Relaxed point defects in LaNdThAl6 (P6mm)

Each is one defect in a periodic cell, named by the atoms that it adds and removes. Nearby atoms may have rearranged, and its site needn't be the most stable one. Unless it was free, the lattice is the bulk crystal's, which may come from another functional.

One interstitial H atom (Al18HLa3Nd3Th3), relaxed in r2SCAN with the lattice free:
28
Lattice="-6.6507 -3.8398 0 6.6507 -3.8398 0 0 0 12.7934" pbc="T T T"
La 2.218 -3.938 0.03
La -6.596 -3.845 0.03
La -2.269 -3.845 0.03
H -4.433 -2.596 0.431
Al 0.001 -2.596 2.205
Al 4.435 -2.596 2.205
Al -0.024 -5.142 2.27
Al -4.433 -2.596 2.264
Al -2.191 -1.302 2.27
Al 2.218 -1.345 2.27
Nd -2.216 -3.876 4.299
Nd 2.218 -3.876 4.299
Nd 0.001 -0.036 4.299
Al 0.003 -5.157 6.397
Al -4.433 -2.596 6.401
Al 0.001 -2.596 6.414
Al 4.435 -2.596 6.414
Al -2.218 -1.318 6.397
Al 2.218 -1.314 6.397
Th -2.202 -3.884 8.492
Th 2.218 -3.861 8.492
Th -0.012 -0.044 8.492
Al -4.433 -2.596 10.496
Al -0.004 -5.153 10.587
Al 0.001 -2.596 10.61
Al 4.435 -2.596 10.61
Al -2.211 -1.313 10.587
Al 2.218 -1.322 10.587
